Relaxed structures: PoGa2Se4

Films of PoGa2Se4 with (100) faces were cut to different thicknesses. Each has the bulk's composition, and bare surfaces. Indices refer to the conventional cell of the ordered crystal (I4/m). The in-plane lattice was held at the bulk's, and all atoms relaxed.

PoGa2Se4 (I4/m), relaxed in PBEsol (VASP):
{"group": "I4/m", "cell": {"a": 7.528, "c": 6.382}, "sites": [["Ga", "4d", 0, 0.5, 0.25], ["Po", "2a", 0, 0, 0], ["Se", "8h", 0.1636, 0.6822, 0.5]]}

The (100) surface of PoGa2Se4 (I4/m), 3.8 Å film, relaxed in r2SCAN (VASP):
7
Lattice="7.7475 0 0 0 6.4289 0 0 0 15.7409" pbc="T T F"
Se 6.438 3.214 6.632
Se 1.424 0 6.681
Ga 0 1.523 7.87
Po 3.874 3.214 7.87
Ga 0 4.906 7.87
Se 6.324 0 9.06
Se 1.31 3.214 9.109

The (100) surface of PoGa2Se4 (I4/m), 3.8 Å film, relaxed in PBEsol (VASP):
7
Lattice="7.5278 0 0 0 6.3826 0 0 0 15.7409" pbc="T T F"
Se 6.275 3.191 6.569
Se 1.513 0 6.77
Ga 0 1.512 7.87
Po 3.764 3.191 7.87
Ga 0 4.871 7.87
Se 6.015 0 8.971
Se 1.253 3.191 9.172

The (100) surface of PoGa2Se4 (I4/m), 7.5 Å film, relaxed in r2SCAN (VASP):
14
Lattice="7.7475 0 0 0 6.4289 0 0 0 19.5049" pbc="T T F"
Se 1.24 0 6.41
Se 6.454 3.214 6.561
Ga 0.11 1.591 7.731
Ga 0.11 4.837 7.731
Po 3.967 3.214 8.018
Se 6.485 0 9.105
Se 1.284 3.214 9.121
Se 2.59 0 10.384
Se 5.137 3.214 10.4
Po 7.655 0 11.487
Ga 3.764 1.623 11.774
Ga 3.764 4.806 11.774
Se 5.167 0 12.944
Se 2.634 3.214 13.095

The (100) surface of PoGa2Se4 (I4/m), 7.5 Å film, relaxed in PBEsol (VASP):
14
Lattice="7.5278 0 0 0 6.3826 0 0 0 19.5049" pbc="T T F"
Se 1.316 0 6.509
Se 6.266 3.191 6.554
Ga 0.102 1.576 7.779
Ga 0.102 4.806 7.779
Po 3.829 3.191 8.062
Se 6.201 0 9.111
Se 1.211 3.191 9.244
Se 2.553 0 10.261
Se 5.09 3.191 10.393
Po 7.462 0 11.443
Ga 3.662 1.615 11.725
Ga 3.662 4.768 11.725
Se 5.025 0 12.951
Se 2.448 3.191 12.995

The (100) surface of PoGa2Se4 (I4/m), 11.3 Å film, relaxed in r2SCAN (VASP):
21
Lattice="7.7475 0 0 0 6.4289 0 0 0 23.2688" pbc="T T F"
Se 1.307 0 6.428
Se 6.475 3.214 6.548
Ga 0.091 1.553 7.729
Ga 0.091 4.876 7.729
Po 3.995 3.214 7.968
Se 6.467 0 9.05
Se 1.298 3.214 9.092
Se 2.588 0 10.302
Se 5.188 3.214 10.361
Po 0 0 11.634
Ga 3.874 1.549 11.634
Ga 3.874 4.88 11.634
Se 2.559 3.214 12.908
Se 5.16 0 12.967
Se 1.28 0 14.219
Se 6.449 3.214 14.177
Po 3.753 3.214 15.301
Ga 7.656 1.553 15.54
Ga 7.656 4.876 15.54
Se 1.273 3.214 16.721
Se 6.44 0 16.841

The (100) surface of PoGa2Se4 (I4/m), 11.3 Å film, relaxed in PBEsol (VASP):
21
Lattice="7.5278 0 0 0 6.3826 0 0 0 23.2688" pbc="T T F"
Se 1.4 0 6.594
Se 6.327 3.191 6.603
Ga 0.108 1.538 7.843
Ga 0.108 4.845 7.843
Po 3.886 3.191 8.065
Se 6.188 0 9.098
Se 1.255 3.191 9.274
Se 2.537 0 10.23
Se 5.15 3.191 10.415
Po 0 0 11.634
Ga 3.764 1.543 11.634
Ga 3.764 4.839 11.634
Se 2.377 3.191 12.854
Se 4.991 0 13.039
Se 6.273 3.191 13.994
Se 1.34 0 14.17
Po 3.642 3.191 15.204
Ga 7.419 1.538 15.426
Ga 7.419 4.845 15.426
Se 6.128 0 16.674
Se 1.201 3.191 16.666
